Relaxed structures from a DFT study of the reaction AsH3(g) + CH3* → AsH2* + CH4(g) (exchange with a surface group; the molecule's H atom bonds to the surface group's C atom, and the rest of the molecule stays on the surface) at a surface Ga atom at the trench's edge on otherwise clean GaAs(001)-β2(2×4)

They can include metastable forms and reference structures, such as a clean host or a free molecule. Learned potentials proposed many of the starting structures, and made any amorphous part.

A slab (As56CGa44H28), relaxed in r2SCAN+rVV10 with the first 56 atoms held:
129
Lattice="15.9741 0 0 0 15.9741 0 0 0 25" pbc="T T F"
H 0.833 0 6
H 3.16 0 6
H 7.154 0 6
H 8.82 0 6
H 11.147 0 6
H 15.141 0 6
H 3.16 3.994 6
H 4.827 3.994 6
H 7.154 3.994 6
H 11.147 3.994 6
H 12.814 3.994 6
H 15.141 3.994 6
H 0.833 7.987 6
H 3.16 7.987 6
H 7.154 7.987 6
H 8.82 7.987 6
H 11.147 7.987 6
H 15.141 7.987 6
H 3.16 11.981 6
H 4.827 11.981 6
H 7.154 11.981 6
H 11.147 11.981 6
H 12.814 11.981 6
H 15.141 11.981 6
As 1.997 0 6.994
As 5.99 0 6.994
As 9.984 0 6.994
As 13.977 0 6.994
As 1.997 3.994 6.994
As 5.99 3.994 6.994
As 9.984 3.994 6.994
As 13.977 3.994 6.994
As 1.997 7.987 6.994
As 5.99 7.987 6.994
As 9.984 7.987 6.994
As 13.977 7.987 6.994
As 1.997 11.981 6.994
As 5.99 11.981 6.994
As 9.984 11.981 6.994
As 13.977 11.981 6.994
Ga 1.997 1.997 8.406
Ga 5.99 1.997 8.406
Ga 9.984 1.997 8.406
Ga 13.977 1.997 8.406
Ga 1.997 5.99 8.406
Ga 5.99 5.99 8.406
Ga 9.984 5.99 8.406
Ga 13.977 5.99 8.406
Ga 1.997 9.984 8.406
Ga 5.99 9.984 8.406
Ga 9.984 9.984 8.406
Ga 13.977 9.984 8.406
Ga 1.997 13.977 8.406
Ga 5.99 13.977 8.406
Ga 9.984 13.977 8.406
Ga 13.977 13.977 8.406
As 4.013 2.005 9.807
As 11.973 1.964 9.759
As 0.047 2.076 9.759
As 8.004 2.088 9.811
As 8.003 5.905 9.804
As 4.014 5.979 9.81
As 4.012 10 9.806
As 8.007 10.043 9.815
As 11.973 9.952 9.757
As 0.047 10.064 9.759
As 8.004 13.895 9.807
As 4.015 13.97 9.811
As 12.047 5.99 9.912
As 15.956 5.952 9.897
As 15.956 13.941 9.898
As 12.048 13.979 9.902
Ga 8.059 0.004 11.069
Ga 4.068 7.992 11.146
Ga 8.088 7.96 11.095
Ga 4.077 0.002 11.161
Ga 12.333 0.073 11.226
Ga 15.782 0.106 11.163
Ga 12.294 8.074 11.244
Ga 15.769 8.092 11.157
Ga 12.158 3.876 11.292
Ga 15.902 3.921 11.347
Ga 4.092 3.989 11.282
Ga 12.208 11.878 11.262
Ga 15.914 11.91 11.347
Ga 4.098 11.984 11.286
Ga 8.055 11.97 11.341
Ga 8.077 4.009 11.361
As 1.941 8.005 12.446
As 10.151 15.968 12.416
As 1.949 0.015 12.453
As 6.09 0.002 12.466
As 10.146 7.94 12.453
As 6.083 8 12.451
As 14.075 0.735 12.817
As 14.026 3.273 12.811
As 2.081 3.985 12.759
As 6.06 3.974 12.828
As 10.076 4.002 12.774
As 14.069 8.723 12.813
As 14.034 11.26 12.813
As 2.088 11.985 12.761
As 6.064 11.988 12.839
As 10.092 11.98 12.767
Ga 2.684 1.852 13.825
Ga 9.502 1.857 13.792
Ga 2.634 6.139 13.796
Ga 2.669 9.846 13.815
Ga 9.511 9.836 13.781
Ga 2.674 14.133 13.804
Ga 9.47 14.122 13.799
Ga 5.939 6.169 14.031
Ga 6.086 1.787 14.113
Ga 10.196 6.12 14.113
Ga 6.053 9.793 14.088
Ga 6.081 14.185 14.105
H 12.666 6.042 14.715
As 8.049 6.827 15.202
C 11.752 6.117 15.307
As 4.137 1.249 15.615
As 8.051 1.257 15.597
As 4.088 6.732 15.6
As 4.122 9.242 15.607
As 8.032 9.284 15.587
As 4.128 14.715 15.602
As 8.035 14.721 15.608
H 11.785 7.038 15.891
H 11.703 5.264 15.985
H 7.999 6.39 16.648

A slab (As57CGa44H31), relaxed in r2SCAN+rVV10 with the first 56 atoms held:
133
Lattice="15.9741 0 0 0 15.9741 0 0 0 25" pbc="T T F"
H 0.833 0 6
H 3.16 0 6
H 7.154 0 6
H 8.82 0 6
H 11.147 0 6
H 15.141 0 6
H 3.16 3.994 6
H 4.827 3.994 6
H 7.154 3.994 6
H 11.147 3.994 6
H 12.814 3.994 6
H 15.141 3.994 6
H 0.833 7.987 6
H 3.16 7.987 6
H 7.154 7.987 6
H 8.82 7.987 6
H 11.147 7.987 6
H 15.141 7.987 6
H 3.16 11.981 6
H 4.827 11.981 6
H 7.154 11.981 6
H 11.147 11.981 6
H 12.814 11.981 6
H 15.141 11.981 6
As 1.997 0 6.994
As 5.99 0 6.994
As 9.984 0 6.994
As 13.977 0 6.994
As 1.997 3.994 6.994
As 5.99 3.994 6.994
As 9.984 3.994 6.994
As 13.977 3.994 6.994
As 1.997 7.987 6.994
As 5.99 7.987 6.994
As 9.984 7.987 6.994
As 13.977 7.987 6.994
As 1.997 11.981 6.994
As 5.99 11.981 6.994
As 9.984 11.981 6.994
As 13.977 11.981 6.994
Ga 1.997 1.997 8.406
Ga 5.99 1.997 8.406
Ga 9.984 1.997 8.406
Ga 13.977 1.997 8.406
Ga 1.997 5.99 8.406
Ga 5.99 5.99 8.406
Ga 9.984 5.99 8.406
Ga 13.977 5.99 8.406
Ga 1.997 9.984 8.406
Ga 5.99 9.984 8.406
Ga 9.984 9.984 8.406
Ga 13.977 9.984 8.406
Ga 1.997 13.977 8.406
Ga 5.99 13.977 8.406
Ga 9.984 13.977 8.406
Ga 13.977 13.977 8.406
As 4.012 2.002 9.807
As 11.974 1.967 9.757
As 0.047 2.078 9.759
As 8.003 2.087 9.808
As 8.004 5.917 9.808
As 4.013 5.976 9.809
As 4.012 9.999 9.806
As 8.008 10.037 9.818
As 11.973 9.953 9.762
As 0.048 10.061 9.756
As 8.003 13.887 9.808
As 4.015 13.966 9.811
As 12.048 5.993 9.911
As 15.953 5.952 9.899
As 15.958 13.95 9.893
As 12.048 13.983 9.899
Ga 8.056 0 11.06
Ga 4.073 7.989 11.144
Ga 8.102 7.966 11.119
Ga 12.332 0.077 11.223
Ga 15.782 0.111 11.166
Ga 15.78 8.092 11.161
Ga 4.078 15.972 11.16
Ga 12.154 3.879 11.29
Ga 15.902 3.921 11.35
Ga 4.091 3.985 11.28
Ga 12.274 8.072 11.253
Ga 12.18 11.887 11.267
Ga 15.942 11.917 11.327
Ga 4.107 11.981 11.289
Ga 8.055 11.961 11.346
Ga 8.07 4.012 11.351
As 1.945 8.001 12.445
As 10.15 15.972 12.406
As 1.95 0.013 12.454
As 10.148 7.947 12.482
As 6.081 7.998 12.455
As 6.091 15.971 12.463
As 14.071 0.738 12.818
As 14.022 3.276 12.81
As 2.08 3.982 12.758
As 6.058 3.97 12.825
As 10.067 3.999 12.764
As 14.068 8.744 12.803
As 14.053 11.283 12.772
As 2.093 11.982 12.76
As 6.067 11.975 12.846
As 10.079 11.969 12.762
Ga 2.685 1.849 13.825
Ga 9.499 1.855 13.785
Ga 2.63 6.133 13.797
Ga 2.662 9.842 13.818
Ga 2.676 14.131 13.803
Ga 9.487 14.119 13.781
Ga 9.711 9.825 13.945
Ga 5.931 6.163 14.029
Ga 6.087 1.782 14.108
Ga 10.192 6.104 14.111
Ga 6.052 9.779 14.104
Ga 6.086 14.175 14.097
H 12.566 6.617 14.937
As 8.04 6.817 15.199
C 11.735 6.036 15.342
H 13.027 10.648 15.278
H 12.063 5.002 15.454
As 4.141 1.245 15.613
As 8.054 1.248 15.592
As 4.079 6.727 15.601
As 4.103 9.238 15.61
As 7.996 9.271 15.593
As 11.72 9.983 15.615
As 4.134 14.712 15.598
As 8.047 14.711 15.592
H 11.467 6.427 16.324
H 12.219 8.783 16.367
H 7.991 6.361 16.64
H 11.323 10.823 16.799

A slab (As57CGa44H31), relaxed in r2SCAN+rVV10 with the first 56 atoms held:
133
Lattice="15.9741 0 0 0 15.9741 0 0 0 25" pbc="T T F"
H 0.833 0 6
H 3.16 0 6
H 7.154 0 6
H 8.82 0 6
H 11.147 0 6
H 15.141 0 6
H 3.16 3.994 6
H 4.827 3.994 6
H 7.154 3.994 6
H 11.147 3.994 6
H 12.814 3.994 6
H 15.141 3.994 6
H 0.833 7.987 6
H 3.16 7.987 6
H 7.154 7.987 6
H 8.82 7.987 6
H 11.147 7.987 6
H 15.141 7.987 6
H 3.16 11.981 6
H 4.827 11.981 6
H 7.154 11.981 6
H 11.147 11.981 6
H 12.814 11.981 6
H 15.141 11.981 6
As 1.997 0 6.994
As 5.99 0 6.994
As 9.984 0 6.994
As 13.977 0 6.994
As 1.997 3.994 6.994
As 5.99 3.994 6.994
As 9.984 3.994 6.994
As 13.977 3.994 6.994
As 1.997 7.987 6.994
As 5.99 7.987 6.994
As 9.984 7.987 6.994
As 13.977 7.987 6.994
As 1.997 11.981 6.994
As 5.99 11.981 6.994
As 9.984 11.981 6.994
As 13.977 11.981 6.994
Ga 1.997 1.997 8.406
Ga 5.99 1.997 8.406
Ga 9.984 1.997 8.406
Ga 13.977 1.997 8.406
Ga 1.997 5.99 8.406
Ga 5.99 5.99 8.406
Ga 9.984 5.99 8.406
Ga 13.977 5.99 8.406
Ga 1.997 9.984 8.406
Ga 5.99 9.984 8.406
Ga 9.984 9.984 8.406
Ga 13.977 9.984 8.406
Ga 1.997 13.977 8.406
Ga 5.99 13.977 8.406
Ga 9.984 13.977 8.406
Ga 13.977 13.977 8.406
As 4.012 2.004 9.808
As 11.973 1.965 9.761
As 0.047 2.074 9.758
As 8.003 2.089 9.809
As 8.003 5.903 9.804
As 4.014 5.978 9.81
As 4.013 9.999 9.806
As 8.007 10.043 9.815
As 11.973 9.954 9.757
As 0.047 10.065 9.759
As 8.003 13.896 9.806
As 4.014 13.969 9.811
As 12.047 5.992 9.911
As 15.957 5.955 9.895
As 15.955 13.94 9.899
As 12.049 13.981 9.904
Ga 8.053 0.007 11.066
Ga 4.069 7.991 11.147
Ga 8.089 7.959 11.094
Ga 4.076 0 11.162
Ga 12.322 0.074 11.233
Ga 15.785 0.106 11.163
Ga 12.294 8.075 11.243
Ga 15.77 8.094 11.158
Ga 12.15 3.88 11.293
Ga 15.911 3.923 11.34
Ga 4.094 3.988 11.282
Ga 12.208 11.879 11.264
Ga 15.914 11.909 11.349
Ga 4.098 11.983 11.286
Ga 8.055 11.971 11.34
Ga 8.076 4.007 11.362
As 1.941 8.005 12.446
As 10.137 15.971 12.409
As 1.948 0.012 12.454
As 6.088 0.002 12.466
As 10.147 7.941 12.453
As 6.084 7.998 12.451
As 14.076 0.743 12.815
As 14.032 3.282 12.797
As 2.082 3.985 12.758
As 6.061 3.97 12.83
As 10.072 4.004 12.771
As 14.069 8.722 12.814
As 14.034 11.26 12.815
As 2.088 11.983 12.761
As 6.065 11.987 12.84
As 10.091 11.983 12.768
Ga 2.681 1.851 13.825
Ga 9.559 1.859 13.835
Ga 2.635 6.139 13.796
Ga 2.67 9.845 13.816
Ga 9.512 9.837 13.781
Ga 2.673 14.13 13.805
Ga 9.469 14.127 13.8
Ga 5.942 6.165 14.029
Ga 6.084 1.782 14.118
Ga 10.2 6.118 14.109
Ga 6.055 9.792 14.088
Ga 6.082 14.184 14.104
H 12.652 5.863 14.734
H 11.492 1.564 14.764
As 8.054 6.825 15.2
C 11.755 6.11 15.305
As 4.129 1.248 15.615
As 8.036 1.261 15.599
As 4.091 6.73 15.599
As 4.123 9.241 15.607
As 8.034 9.282 15.587
As 4.126 14.714 15.602
As 8.035 14.725 15.613
H 13.088 2.689 15.702
H 11.889 7.09 15.766
H 11.622 5.361 16.087
As 12.13 1.605 16.165
H 11.117 2.631 16.646
H 8.006 6.387 16.645

A slab (As57Ga44H27), relaxed in r2SCAN+rVV10 with the first 56 atoms held:
128
Lattice="15.9741 0 0 0 15.9741 0 0 0 25" pbc="T T F"
H 0.833 0 6
H 3.16 0 6
H 7.154 0 6
H 8.82 0 6
H 11.147 0 6
H 15.141 0 6
H 3.16 3.994 6
H 4.827 3.994 6
H 7.154 3.994 6
H 11.147 3.994 6
H 12.814 3.994 6
H 15.141 3.994 6
H 0.833 7.987 6
H 3.16 7.987 6
H 7.154 7.987 6
H 8.82 7.987 6
H 11.147 7.987 6
H 15.141 7.987 6
H 3.16 11.981 6
H 4.827 11.981 6
H 7.154 11.981 6
H 11.147 11.981 6
H 12.814 11.981 6
H 15.141 11.981 6
As 1.997 0 6.994
As 5.99 0 6.994
As 9.984 0 6.994
As 13.977 0 6.994
As 1.997 3.994 6.994
As 5.99 3.994 6.994
As 9.984 3.994 6.994
As 13.977 3.994 6.994
As 1.997 7.987 6.994
As 5.99 7.987 6.994
As 9.984 7.987 6.994
As 13.977 7.987 6.994
As 1.997 11.981 6.994
As 5.99 11.981 6.994
As 9.984 11.981 6.994
As 13.977 11.981 6.994
Ga 1.997 1.997 8.406
Ga 5.99 1.997 8.406
Ga 9.984 1.997 8.406
Ga 13.977 1.997 8.406
Ga 1.997 5.99 8.406
Ga 5.99 5.99 8.406
Ga 9.984 5.99 8.406
Ga 13.977 5.99 8.406
Ga 1.997 9.984 8.406
Ga 5.99 9.984 8.406
Ga 9.984 9.984 8.406
Ga 13.977 9.984 8.406
Ga 1.997 13.977 8.406
Ga 5.99 13.977 8.406
Ga 9.984 13.977 8.406
Ga 13.977 13.977 8.406
As 11.971 1.947 9.768
As 4.013 1.997 9.806
As 0.048 2.077 9.75
As 8.004 2.074 9.813
As 8.005 5.89 9.813
As 4.014 5.973 9.81
As 4.013 9.998 9.806
As 11.974 9.962 9.754
As 0.047 10.064 9.757
As 8.004 10.075 9.811
As 8.007 13.932 9.821
As 4.014 13.966 9.806
As 15.955 5.948 9.896
As 12.045 5.98 9.906
As 15.957 13.935 9.888
As 12.046 13.988 9.906
Ga 8.045 7.977 11.045
Ga 8.094 0.029 11.141
Ga 15.781 0.1 11.14
Ga 4.061 7.988 11.141
Ga 12.358 8.065 11.197
Ga 15.779 8.09 11.15
Ga 4.084 15.967 11.162
Ga 12.275 0.063 11.279
Ga 12.17 3.872 11.289
Ga 15.9 3.914 11.345
Ga 4.088 3.98 11.281
Ga 12.203 11.89 11.263
Ga 15.915 11.911 11.344
Ga 4.096 11.983 11.285
Ga 8.051 12.003 11.347
Ga 8.07 3.978 11.374
As 1.945 0.009 12.431
As 1.938 8.005 12.445
As 10.164 8.04 12.383
As 10.14 0.083 12.515
As 6.079 7.994 12.456
As 6.081 15.971 12.476
As 14.091 0.719 12.796
As 14.03 3.26 12.81
As 10.087 3.848 12.795
As 6.05 3.935 12.837
As 2.074 3.971 12.752
As 14.076 8.725 12.809
As 14.033 11.262 12.808
As 2.083 11.987 12.755
As 6.056 11.995 12.844
As 10.088 12.018 12.775
Ga 9.732 6.058 13.638
Ga 2.649 1.833 13.834
Ga 2.607 6.125 13.787
Ga 2.661 9.853 13.808
Ga 9.498 9.887 13.786
Ga 2.656 14.139 13.803
Ga 9.456 14.169 13.833
Ga 5.868 6.131 13.997
Ga 6.04 9.801 14.081
Ga 6.061 14.191 14.129
Ga 6.068 1.746 14.159
Ga 9.932 1.774 14.316
H 12.788 1.297 15.099
As 7.997 6.849 15.188
As 4.075 1.246 15.63
As 4.063 6.729 15.594
As 4.114 9.238 15.599
As 8.031 9.289 15.59
As 4.088 14.712 15.614
As 7.992 14.708 15.648
As 7.944 1.238 15.659
As 11.752 2.042 15.921
H 11.307 0.765 16.62
H 8.195 6.296 16.577
